Relaxed structures from a DFT study of interstitial H in amorphous In-Ga-Zn oxide (In:Ga:Zn = 2:1:1)

They can include metastable forms and reference structures, such as a clean host or a free molecule. Learned potentials proposed many of the starting structures, and made any amorphous part.

A periodic cell (Ga18HIn36O99Zn18, charge +1), relaxed in HSE06:
172
Lattice="13.1053 0 0 0 13.1053 0 0 0 13.1053" pbc="T T T"
O 4.896 11.367 0.081
O 2.155 2.116 0.286
O 10.572 6.792 0.325
O 8.97 4.396 0.392
O 2.298 5.469 0.366
In 11.097 4.692 0.453
In 2.822 11.069 0.458
Zn 11.803 11.565 0.45
O 6.495 0.484 0.58
O 12.382 1.076 0.576
In 8.575 13.096 0.619
Ga 1.059 0.663 0.716
In 7.993 6.303 0.804
Ga 9.058 9.823 0.865
In 4.356 5.589 0.964
O 7.858 8.389 1.019
In 5.725 2.351 1.091
O 1.891 9.346 1.211
In 1.054 6.879 1.368
O 10.334 12.401 1.536
O 12.651 5.46 1.643
O 4.981 8.741 1.585
O 6.239 5.802 1.912
In 5.464 12.14 2.024
In 10.99 1.307 2.107
O 8.911 1.54 2.075
O 12.656 11.185 2.086
O 4.354 1.312 2.285
In 2.614 2.623 2.311
O 10.901 3.44 2.278
O 12.722 8.111 2.38
Ga 0.482 9.702 2.353
O 1.553 0.319 2.466
In 8.859 3.816 2.512
In 10.709 7.644 2.465
O 9.909 9.594 2.48
O 7.055 10.836 2.489
O 3.595 11.203 2.46
O 6.899 3.081 2.575
O 3.867 4.295 2.666
O 9.257 6.048 2.679
O 2.686 7.048 2.659
In 6.687 8.817 2.748
O 0.602 2.846 2.868
In 3.34 9.004 2.885
In 10.923 11.339 3.305
In 12.52 4.376 3.37
Zn 7.636 1.436 3.606
O 6.284 0.11 3.668
In 5.846 4.452 3.75
Zn 2.297 12.02 3.717
O 11.613 0.491 3.903
Zn 3.096 5.697 3.931
O 1.535 9.917 3.924
In 0.49 1.154 4.156
Ga 4.615 1.19 4.172
Zn 7.598 11.688 4.162
O 2.726 2.054 4.423
O 4.795 9.057 4.399
O 7.195 7.74 4.459
O 7.903 4.527 4.634
O 10.347 7.856 4.648
O 9.418 11.8 4.643
O 4.841 5.908 4.775
In 8.791 6.416 4.784
O 11.46 5.05 4.936
O 3.913 12.701 4.869
O 8.838 1.802 5.013
O 5.438 2.636 5.005
O 11.931 10.472 5.012
O 1.724 5.022 5.125
Ga 5.514 7.544 5.229
Zn 10.107 0.42 5.266
Ga 0.339 9.445 5.293
O 1.124 12.622 5.322
Zn 4.731 10.847 5.375
O 0.286 7.623 5.489
Ga 2.009 3.253 5.633
O 6.608 10.934 5.639
O 0.244 2.627 5.708
Zn 10.356 9.583 5.726
In 11.535 6.89 6.187
In 8.191 3.229 6.327
O 2.834 7.541 6.309
Ga 1.352 6.315 6.454
In 11.989 3.864 6.606
H 3.658 7.169 6.685
In 2.836 12.872 6.702
O 9.582 6.267 6.808
O 3.49 10.891 6.824
Zn 4.901 2.563 6.9
In 12.861 12.154 6.916
O 11.006 0.131 7.001
O 5.393 7.332 7.034
O 0.687 10.207 6.971
O 2.951 2.939 7.124
Ga 7.514 10.687 7.128
O 10.099 3.311 7.248
O 9.309 10.287 7.184
O 12.85 5.635 7.348
O 11.201 8.583 7.41
O 6.848 2.093 7.524
In 2.481 9.256 7.515
O 4.427 0.621 7.845
Zn 6.32 0.294 7.899
O 1.148 0.381 7.868
O 7.495 4.71 7.875
Zn 5.757 5.685 7.937
O 2.322 5.487 8.1
Zn 10.707 1.764 8.159
O 7.734 12.222 8.17
Ga 8.978 5.643 8.419
O 0.975 7.955 8.359
O 4.966 3.982 8.481
O 6.945 9.597 8.479
In 9.978 12.024 8.475
O 12.432 2.854 8.637
Zn 5.403 8.515 8.563
Ga 3.114 3.92 8.751
In 9.584 8.764 8.771
In 12.597 9.331 8.832
O 12.056 11.396 8.795
Ga 0.759 1.709 9.068
Zn 6.706 3.263 9.103
Ga 1.259 6.421 9.239
O 8.325 7.227 9.248
O 3.715 9.198 9.154
Zn 3.494 0.615 9.587
O 9.968 0.773 9.609
O 2.347 2.434 9.727
O 5.522 6.753 9.729
O 9.841 4.915 9.876
O 9.284 10.581 9.918
In 11.75 4.278 10.037
O 2.47 12.063 9.954
O 11.198 8.346 10.127
In 7.203 10.878 10.148
Ga 3.607 10.669 10.211
O 5.222 11.486 10.336
O 0.218 5.499 10.43
O 0.066 0.913 10.56
O 7.736 2.851 10.626
O 0.671 9.852 10.591
Ga 8.548 1.216 10.729
O 3.282 4.665 10.675
O 2.397 7.128 10.656
Ga 7.104 7.292 10.657
In 0.467 11.955 10.723
Ga 4.111 6.328 10.855
O 7.4 12.914 10.883
O 4.412 1.261 11.169
O 6.677 9.01 11.242
Zn 8.568 4.388 11.483
Ga 1.696 8.648 11.513
Zn 10.06 11.007 11.594
O 11.66 12.113 11.737
In 11.524 1.231 11.773
In 3.299 2.861 11.818
Zn 1.502 5.548 11.823
O 11.537 3.448 11.908
O 7.637 6.071 11.854
O 3.234 9.694 11.866
In 5.582 12.885 11.877
In 11.539 8.031 12.1
O 9.521 1.186 12.299
O 4.701 6.955 12.453
O 0.469 7.668 12.518
In 5.234 9.023 12.712
O 1.372 12.261 12.779
O 10.706 9.719 12.945
O 8.456 11.178 12.864
O 4.79 3.695 13.044

A periodic cell (Ga18HIn36O99Zn18, charge +1), relaxed in r2SCAN:
172
Lattice="13.1053 0 0 0 13.1053 0 0 0 13.1053" pbc="T T T"
O 4.893 11.334 0.071
O 2.189 2.092 0.162
O 8.991 4.082 0.27
O 2.189 5.431 0.343
In 2.803 11.052 0.404
In 8.473 12.892 0.392
O 12.34 0.854 0.532
Zn 11.962 11.881 0.461
O 6.394 0.472 0.557
Ga 1.076 0.683 0.597
In 11.2 4.434 0.568
H 8.8 3.218 0.697
Ga 9.044 9.526 0.825
In 4.241 5.622 0.961
In 7.839 6.052 0.984
O 7.774 8.209 1.138
In 5.918 2.439 1.15
O 1.802 9.357 1.17
In 0.96 6.901 1.343
O 10.254 12.331 1.42
O 4.858 8.744 1.599
O 8.727 1.429 1.746
O 12.512 5.562 1.823
In 10.783 1.284 1.956
O 6.064 5.936 2.026
O 12.596 11.267 2.11
In 5.392 12.255 2.053
In 2.658 2.622 2.196
O 4.426 1.389 2.262
O 9.506 5.976 2.329
O 12.588 8.172 2.344
Ga 0.38 9.753 2.286
O 1.592 0.36 2.352
O 10.938 3.357 2.41
O 3.526 11.254 2.415
O 9.831 9.584 2.508
O 7.096 3.362 2.586
O 3.84 4.313 2.639
O 2.638 7.06 2.597
O 0.631 2.886 2.655
O 6.835 10.872 2.739
In 10.632 7.677 2.825
In 6.548 8.812 2.787
In 3.233 9.057 2.906
In 10.782 11.409 3.256
Zn 7.735 1.613 3.379
In 12.751 4.409 3.547
In 9.467 4.225 3.641
O 6.344 0.324 3.676
Zn 2.254 12.071 3.657
O 11.531 0.538 3.78
In 5.85 4.564 3.757
Zn 3.034 5.685 3.854
O 1.448 9.968 3.863
In 0.417 1.196 3.952
Ga 4.652 1.3 4.155
Zn 7.47 11.88 4.287
O 2.717 2.116 4.355
O 6.785 7.813 4.545
O 4.619 9.207 4.495
O 9.315 12.072 4.6
O 9.028 2.27 4.705
O 9.99 7.814 4.847
O 3.903 12.786 4.774
O 7.876 4.867 4.935
O 11.2 4.972 4.866
O 4.672 5.826 4.871
O 11.836 10.494 4.925
O 5.466 2.744 5.021
O 1.545 5.081 4.966
Zn 10.122 0.647 5.203
Ga 0.265 9.467 5.219
O 1.058 12.709 5.203
O 0.155 7.632 5.322
O 0.13 2.802 5.433
Ga 4.915 7.56 5.426
Zn 4.705 10.983 5.355
Ga 1.965 3.317 5.532
In 8.146 6.854 5.644
Zn 10.331 9.637 5.736
O 6.468 11.541 6.01
O 2.973 7.634 6.066
In 11.434 6.864 6.175
Ga 1.413 6.509 6.335
In 8.095 3.233 6.376
In 2.766 13.009 6.597
In 11.979 3.849 6.712
O 3.46 11.045 6.822
In 12.808 12.211 6.824
Zn 4.837 2.53 6.857
O 0.693 10.234 6.867
O 10.934 0.218 6.964
O 2.834 2.908 7.042
O 5.921 7.243 6.993
O 9.251 10.318 7.137
O 10.044 3.287 7.185
O 12.85 5.668 7.183
O 9.498 6.506 7.199
O 11.21 8.652 7.276
In 2.589 9.267 7.316
Ga 7.476 10.742 7.279
O 6.873 1.965 7.465
Zn 6.289 0.108 7.569
O 4.418 0.67 7.725
O 1.071 0.463 7.772
Zn 5.691 5.595 7.94
O 7.458 4.639 7.974
O 2.376 5.478 7.957
O 1.052 7.878 8.072
Zn 10.655 1.835 8.247
O 4.92 3.883 8.412
O 7.741 12.226 8.407
O 7.09 9.483 8.547
In 9.991 12.008 8.494
Zn 5.527 8.393 8.553
In 12.672 9.319 8.644
O 12.366 2.913 8.703
Ga 3.051 3.893 8.677
Ga 8.899 5.546 8.662
In 9.57 8.662 8.712
O 12.076 11.405 8.705
Ga 0.695 1.743 9.046
O 3.832 9.165 8.996
Zn 6.606 3.083 9.092
Ga 1.327 6.415 9.107
Zn 3.483 0.623 9.47
O 8.431 7.123 9.577
O 9.997 0.747 9.657
O 2.327 2.414 9.668
O 5.574 6.678 9.749
O 9.721 4.474 9.873
O 11.318 8.254 9.896
O 9.393 10.476 9.926
O 2.543 12.041 9.869
Ga 3.688 10.631 10.075
O 0.326 5.451 10.283
In 7.327 10.788 10.319
O 5.314 11.418 10.31
In 11.686 4.41 10.44
O 0.762 9.783 10.387
O 0.08 0.795 10.483
O 2.429 7.138 10.528
O 3.299 4.653 10.614
In 0.512 11.868 10.61
Ga 8.522 1.146 10.738
O 7.562 2.699 10.66
Ga 4.109 6.314 10.82
Ga 7.088 7.187 10.845
O 4.491 1.293 10.986
O 7.517 12.78 11.201
O 6.68 8.927 11.325
Zn 8.498 4.256 11.446
Ga 1.73 8.63 11.428
In 11.498 1.08 11.636
Zn 10.231 10.627 11.65
O 11.693 11.891 11.691
In 3.394 2.864 11.756
Zn 1.486 5.551 11.762
In 11.61 7.692 11.823
O 3.242 9.693 11.775
In 5.513 12.875 11.836
O 11.78 3.14 12.047
O 7.558 5.89 12.02
O 11.081 5.767 12.097
O 9.541 1.166 12.284
O 4.649 6.953 12.438
O 0.525 7.641 12.444
In 5.182 9.043 12.733
O 1.35 12.235 12.695
O 10.501 9.074 12.833
O 8.497 10.889 12.815
O 4.821 3.703 13.08

A periodic cell (Ga18HIn36O99Zn18, charge +1), relaxed in HSE06:
172
Lattice="13.1053 0 0 0 13.1053 0 0 0 13.1053" pbc="T T T"
O 4.879 11.329 0.087
O 2.174 2.114 0.178
O 9.014 4.109 0.267
O 2.228 5.483 0.334
In 2.804 11.047 0.422
In 8.489 12.913 0.411
O 12.34 0.868 0.533
In 11.227 4.421 0.547
Zn 11.949 11.9 0.487
O 6.402 0.447 0.568
Ga 1.074 0.695 0.617
H 8.813 3.253 0.694
Ga 9.02 9.534 0.832
In 4.285 5.547 0.899
In 7.858 6.074 0.981
In 5.879 2.394 1.146
O 7.762 8.216 1.175
O 1.793 9.375 1.175
In 0.964 6.904 1.329
O 10.256 12.353 1.448
O 4.846 8.735 1.607
O 8.752 1.452 1.736
O 12.56 5.524 1.783
In 10.793 1.291 1.973
O 6.076 5.886 1.981
O 12.575 11.242 2.118
In 5.392 12.229 2.058
In 2.646 2.61 2.217
O 4.396 1.365 2.256
O 12.565 8.159 2.308
Ga 0.368 9.736 2.292
O 1.567 0.362 2.37
O 10.947 3.368 2.384
O 9.498 6.004 2.36
O 3.524 11.249 2.424
O 9.82 9.596 2.503
O 7.031 3.32 2.559
O 3.825 4.31 2.603
O 0.635 2.878 2.692
O 2.527 7.112 2.673
In 10.622 7.709 2.818
In 6.519 8.805 2.811
O 6.804 10.851 2.768
In 3.216 9.059 2.909
In 10.774 11.401 3.261
Zn 7.739 1.628 3.364
In 12.776 4.427 3.528
In 9.524 4.23 3.645
O 6.343 0.322 3.653
In 5.834 4.539 3.728
Zn 2.246 12.072 3.663
O 11.544 0.556 3.781
Zn 3.031 5.691 3.816
O 1.43 9.969 3.863
In 0.418 1.197 3.983
Ga 4.651 1.286 4.144
Zn 7.466 11.881 4.29
O 2.715 2.11 4.358
O 4.61 9.181 4.486
O 6.805 7.829 4.574
O 9.315 12.086 4.586
O 9.04 2.284 4.692
O 11.238 4.957 4.85
O 4.682 5.842 4.807
O 10.029 7.805 4.838
O 3.903 12.782 4.78
O 7.902 4.848 4.892
O 11.811 10.44 4.893
O 5.437 2.742 4.998
O 1.552 5.066 4.954
Zn 10.135 0.647 5.198
Ga 0.257 9.47 5.22
O 1.052 12.713 5.231
O 0.146 7.637 5.343
Ga 4.893 7.549 5.434
Zn 4.704 10.962 5.359
O 0.147 2.781 5.47
Ga 1.969 3.309 5.535
In 8.216 6.83 5.545
Zn 10.342 9.621 5.774
O 6.466 11.534 6.011
O 2.944 7.628 6.078
In 11.447 6.863 6.188
Ga 1.409 6.492 6.314
In 8.134 3.25 6.365
In 2.779 12.986 6.596
In 11.997 3.843 6.708
Zn 4.838 2.543 6.849
O 3.428 11.017 6.795
O 0.668 10.232 6.871
In 12.832 12.226 6.871
O 10.951 0.203 6.961
O 2.849 2.929 7.042
O 5.822 7.258 7.017
O 9.505 6.446 7.126
O 10.074 3.264 7.167
O 12.858 5.659 7.165
O 9.235 10.29 7.159
O 11.193 8.621 7.32
In 2.559 9.255 7.324
Ga 7.468 10.746 7.288
O 6.883 1.99 7.418
Zn 6.309 0.129 7.519
O 4.422 0.661 7.715
O 1.106 0.456 7.792
O 7.472 4.649 7.956
O 2.372 5.477 7.965
Zn 5.701 5.606 7.954
O 1.03 7.892 8.109
Zn 10.69 1.817 8.24
O 4.928 3.887 8.42
O 7.756 12.247 8.375
In 9.98 12.014 8.487
Ga 8.905 5.575 8.63
Zn 5.488 8.407 8.559
O 7.026 9.531 8.567
O 12.384 2.905 8.699
Ga 3.061 3.896 8.678
In 12.666 9.332 8.664
O 12.044 11.392 8.69
In 9.586 8.703 8.757
O 3.791 9.186 9.001
Ga 0.708 1.738 9.057
Zn 6.638 3.091 9.06
Ga 1.332 6.417 9.107
Zn 3.502 0.611 9.469
O 8.418 7.16 9.524
O 9.99 0.741 9.64
O 2.334 2.418 9.672
O 5.583 6.688 9.766
O 9.746 4.548 9.859
O 11.313 8.321 9.948
O 9.362 10.504 9.937
O 2.54 12.043 9.893
Ga 3.672 10.631 10.098
O 0.334 5.446 10.277
In 7.3 10.799 10.314
O 5.296 11.411 10.341
In 11.695 4.418 10.435
O 0.769 9.805 10.397
O 0.066 0.78 10.476
O 2.435 7.135 10.534
O 7.606 2.707 10.626
O 3.305 4.646 10.63
Ga 8.522 1.132 10.726
In 0.536 11.874 10.668
Ga 4.115 6.308 10.821
Ga 7.101 7.212 10.835
O 4.463 1.256 11.026
O 7.492 12.784 11.179
Zn 8.517 4.273 11.434
Ga 1.728 8.632 11.421
O 6.68 8.938 11.353
In 11.502 1.071 11.64
In 3.378 2.838 11.749
Zn 10.223 10.631 11.658
O 11.706 11.883 11.711
Zn 1.506 5.562 11.753
O 3.24 9.682 11.793
In 11.605 7.699 11.85
In 5.512 12.857 11.857
O 11.757 3.133 12.019
O 7.612 5.935 12.013
O 11.131 5.768 12.1
O 9.547 1.13 12.261
O 4.673 6.934 12.433
O 0.521 7.656 12.44
In 5.17 9.02 12.745
O 1.377 12.254 12.719
O 10.455 9.056 12.827
O 8.505 10.921 12.847
O 4.829 3.654 13.047

A periodic cell (Ga18HIn36O99Zn18, charge -1), relaxed in r2SCAN:
172
Lattice="13.1053 0 0 0 13.1053 0 0 0 13.1053" pbc="T T T"
O 4.982 11.293 0.134
O 2.126 2.095 0.154
Zn 11.647 11.354 0.335
In 8.491 12.938 0.341
O 12.372 1.052 0.356
O 2.067 5.519 0.402
O 8.97 4.324 0.458
In 2.921 10.954 0.462
O 6.426 0.481 0.612
Ga 1.039 0.629 0.59
O 10.2 6.988 0.605
In 10.959 4.927 0.698
Ga 9.024 9.633 0.738
In 7.949 6.234 0.938
In 4.198 5.631 1.005
O 7.601 8.37 1.017
In 5.782 2.42 1.068
O 1.851 9.346 1.28
O 10.236 12.281 1.329
In 0.977 7.022 1.467
O 4.87 8.722 1.712
In 10.884 1.275 1.801
O 8.819 1.399 1.861
O 6.12 5.821 1.971
O 12.388 5.782 2.031
O 12.562 11.289 2.021
In 5.442 12.182 2.076
O 4.35 1.365 2.243
In 2.586 2.635 2.174
O 10.913 3.411 2.324
O 1.537 0.362 2.358
O 9.804 9.555 2.433
Ga 0.454 9.872 2.369
O 12.692 8.297 2.499
O 3.554 11.237 2.494
O 6.921 3.122 2.61
In 10.721 7.603 2.633
O 0.573 2.929 2.679
O 3.785 4.311 2.663
O 2.665 7.066 2.704
O 6.89 10.838 2.791
In 8.918 3.775 2.881
O 9.158 5.98 2.86
In 6.589 8.801 2.898
In 3.272 9.044 3.034
In 10.774 11.36 3.217
Zn 7.686 1.325 3.405
In 12.531 4.348 3.539
O 6.235 0.2 3.741
O 11.539 0.521 3.672
Zn 2.268 12.112 3.683
In 5.805 4.529 3.758
Zn 3.025 5.653 3.917
In 0.403 1.204 3.975
O 1.488 9.966 3.969
Ga 4.562 1.288 4.128
O 2.648 2.108 4.333
Zn 7.483 11.777 4.368
O 4.791 9.211 4.503
O 8.973 2.13 4.633
O 6.965 7.737 4.6
O 9.336 12.026 4.561
O 10.319 7.816 4.743
O 7.763 4.612 4.77
O 3.857 12.787 4.818
O 4.701 5.882 4.855
In 8.6 6.531 4.947
O 5.349 2.718 4.987
O 11.898 10.467 4.989
Zn 10.142 0.631 5.109
O 11.408 5.025 5.091
O 1.642 5.093 5.162
O 1.046 12.699 5.211
Ga 0.291 9.347 5.273
Zn 4.7 10.98 5.38
O 0.136 2.759 5.466
Ga 5.104 7.572 5.453
Ga 1.955 3.29 5.574
O 0.247 7.513 5.56
Zn 10.367 9.526 5.728
O 3.08 7.787 6.068
O 6.458 11.505 6.055
In 8.152 3.203 6.283
Ga 1.73 6.569 6.389
In 11.491 6.765 6.366
In 2.776 12.985 6.648
In 11.935 3.782 6.721
Zn 4.871 2.501 6.843
O 3.474 11.028 6.844
In 12.796 12.082 6.771
O 10.961 0.159 6.858
O 9.432 6.39 6.939
O 0.718 10.126 6.929
O 9.194 10.236 7.048
O 2.811 2.816 7.079
O 5.766 7.314 7.122
O 10.011 3.159 7.234
O 6.897 1.971 7.398
O 11.176 8.568 7.42
Ga 7.44 10.72 7.366
Zn 6.352 0.123 7.486
In 2.62 9.283 7.452
O 4.474 0.639 7.731
O 1.103 0.245 7.841
O 7.505 4.607 7.942
O 2.378 5.459 7.903
Zn 5.775 5.612 7.924
O 12.165 5.461 7.952
Zn 10.736 1.687 8.182
O 1.069 7.754 8.175
O 4.984 3.868 8.308
O 7.82 12.291 8.307
In 9.947 11.991 8.354
O 12.469 2.68 8.541
Ga 8.986 5.527 8.512
O 11.95 11.28 8.594
Ga 3.139 3.876 8.671
Zn 5.557 8.423 8.661
In 9.451 8.707 8.665
In 12.694 9.248 8.698
O 7.123 9.527 8.693
Ga 0.822 1.64 9.004
Zn 6.714 3.107 9.034
O 3.861 9.181 9.097
Ga 1.434 6.304 9.231
O 8.44 7.102 9.444
Zn 3.663 0.632 9.508
O 2.431 2.35 9.648
O 10.069 0.67 9.654
O 5.556 6.651 9.775
In 11.832 4.419 9.947
O 9.786 4.707 9.95
O 9.388 10.521 9.863
O 2.76 12.046 9.968
O 0.69 5.002 10.245
O 11.258 8.503 10.207
Ga 3.829 10.588 10.238
O 0.868 9.805 10.347
O 5.461 11.373 10.42
O 0.283 0.773 10.523
O 3.504 4.584 10.498
O 7.69 2.765 10.622
O 2.46 7.123 10.586
In 7.469 10.754 10.641
Ga 8.618 1.204 10.729
Ga 7.118 7.118 10.737
In 0.8 11.885 10.74
Ga 4.11 6.271 10.898
Zn 10.885 10.343 11.014
O 4.536 1.31 11.102
H 11.609 2.882 11.126
O 7.565 12.891 11.214
O 6.725 8.833 11.31
Ga 1.757 8.606 11.448
In 11.561 0.964 11.476
Zn 8.57 4.292 11.553
O 11.906 11.863 11.605
In 3.294 2.878 11.716
O 3.282 9.644 11.858
In 5.561 12.865 11.892
O 11.911 5.492 12.031
O 7.554 5.911 11.978
Zn 0.873 5.558 12.059
In 11.446 7.65 12.134
O 9.652 1.204 12.286
O 4.647 6.931 12.512
O 0.472 7.727 12.492
O 10.673 9.574 12.834
O 1.523 12.208 12.758
In 5.465 8.912 12.912
O 8.126 10.913 12.86
O 4.674 3.719 13.092

A periodic cell (Ga18HIn36O99Zn18, charge -1), relaxed in HSE06:
172
Lattice="13.1053 0 0 0 13.1053 0 0 0 13.1053" pbc="T T T"
O 4.925 11.342 0.146
O 2.128 2.121 0.166
O 12.366 1.091 0.361
O 8.991 4.348 0.445
O 2.102 5.538 0.38
Zn 11.632 11.343 0.36
In 8.507 12.949 0.353
In 2.89 10.993 0.489
O 6.438 0.471 0.618
Ga 1.029 0.666 0.604
O 10.243 6.998 0.624
In 10.967 4.947 0.697
Ga 9.026 9.636 0.758
In 4.234 5.55 0.942
In 7.956 6.229 0.928
In 5.78 2.39 1.088
O 7.677 8.338 1.08
O 1.844 9.376 1.278
O 10.245 12.304 1.35
In 0.985 6.998 1.463
O 4.866 8.733 1.679
In 10.891 1.281 1.819
O 8.833 1.413 1.854
O 6.122 5.784 1.931
O 12.453 5.72 1.984
O 12.554 11.259 2.042
In 5.446 12.159 2.077
O 4.342 1.363 2.244
In 2.582 2.623 2.196
O 10.905 3.417 2.316
O 1.523 0.369 2.366
O 9.827 9.589 2.443
Ga 0.436 9.835 2.383
O 12.674 8.26 2.46
O 3.552 11.236 2.508
O 6.929 3.123 2.595
O 3.787 4.303 2.626
In 10.691 7.641 2.636
O 0.58 2.915 2.717
O 2.599 7.109 2.751
O 6.864 10.816 2.808
In 8.918 3.775 2.862
O 9.171 5.968 2.855
In 6.579 8.786 2.86
In 3.268 9.052 3.016
In 10.782 11.372 3.235
Zn 7.693 1.328 3.402
In 12.519 4.339 3.512
O 6.239 0.193 3.719
O 11.551 0.539 3.678
In 5.812 4.52 3.743
Zn 2.265 12.117 3.69
Zn 3.044 5.658 3.875
In 0.407 1.201 4.002
O 1.47 9.94 3.97
Ga 4.564 1.274 4.124
O 2.653 2.098 4.337
Zn 7.478 11.758 4.372
O 4.775 9.189 4.485
O 9.331 12.049 4.541
O 8.972 2.137 4.626
O 6.965 7.728 4.56
O 10.312 7.802 4.742
O 7.761 4.611 4.758
O 4.717 5.886 4.816
O 3.863 12.781 4.827
In 8.594 6.527 4.926
O 5.335 2.719 4.962
O 11.886 10.437 4.995
Zn 10.148 0.637 5.114
O 11.468 5.02 5.091
O 1.684 5.08 5.144
O 1.043 12.692 5.224
Ga 0.291 9.343 5.293
Ga 5.121 7.565 5.431
Zn 4.703 10.951 5.387
O 0.158 2.737 5.502
Ga 1.962 3.283 5.571
O 0.253 7.511 5.609
Zn 10.373 9.499 5.763
O 3.085 7.774 6.102
O 6.461 11.476 6.062
In 8.178 3.221 6.272
Ga 1.752 6.54 6.357
In 11.489 6.75 6.37
In 2.787 12.952 6.648
In 11.947 3.775 6.718
Zn 4.869 2.525 6.831
O 3.451 10.998 6.828
In 12.809 12.085 6.797
O 10.978 0.14 6.861
O 9.44 6.342 6.897
O 0.709 10.131 6.941
O 2.83 2.845 7.076
O 5.77 7.328 7.106
O 9.188 10.213 7.08
O 10.034 3.12 7.195
Zn 6.364 0.149 7.439
O 6.891 2.003 7.356
Ga 7.446 10.736 7.396
O 11.164 8.534 7.454
In 2.6 9.265 7.462
O 4.473 0.631 7.718
O 1.123 0.245 7.837
O 7.518 4.619 7.935
O 12.159 5.446 7.944
O 2.347 5.468 7.904
Zn 5.794 5.628 7.922
Zn 10.759 1.675 8.182
O 1.053 7.801 8.234
O 7.851 12.338 8.248
O 4.983 3.892 8.308
In 9.946 11.996 8.358
O 12.476 2.68 8.542
Ga 8.983 5.561 8.5
Zn 5.551 8.439 8.64
O 11.927 11.263 8.586
Ga 3.137 3.884 8.666
In 9.47 8.74 8.713
In 12.683 9.257 8.718
O 7.091 9.578 8.738
Ga 0.822 1.635 9.003
Zn 6.729 3.115 9.009
O 3.854 9.203 9.093
Ga 1.413 6.32 9.227
O 8.42 7.139 9.42
Zn 3.659 0.631 9.496
O 2.426 2.35 9.642
O 10.071 0.665 9.65
O 5.554 6.671 9.774
In 11.829 4.427 9.937
O 9.796 4.746 9.928
O 9.367 10.545 9.887
O 2.752 12.046 9.984
O 0.671 5.026 10.244
O 11.252 8.527 10.235
Ga 3.825 10.598 10.238
O 0.854 9.826 10.386
O 0.259 0.759 10.507
O 3.492 4.571 10.497
O 5.457 11.35 10.478
O 7.716 2.757 10.591
O 2.46 7.13 10.576
Ga 8.616 1.184 10.719
Ga 7.112 7.135 10.742
In 7.459 10.735 10.704
In 0.805 11.896 10.78
Ga 4.095 6.26 10.866
Zn 10.874 10.368 11.034
O 4.519 1.287 11.104
H 11.59 2.886 11.108
O 7.55 12.883 11.206
Ga 1.751 8.605 11.445
O 6.709 8.826 11.378
In 11.559 0.966 11.486
Zn 8.577 4.298 11.531
O 11.913 11.873 11.633
In 3.301 2.858 11.709
O 3.287 9.639 11.875
In 5.562 12.873 11.904
O 11.902 5.507 12.027
O 7.576 5.927 11.965
Zn 0.862 5.56 12.064
In 11.461 7.664 12.152
O 9.648 1.178 12.27
O 4.636 6.892 12.485
O 0.478 7.728 12.497
In 5.295 8.901 12.842
O 10.663 9.576 12.842
O 1.526 12.249 12.772
O 8.14 10.93 12.887
O 4.714 3.668 13.06
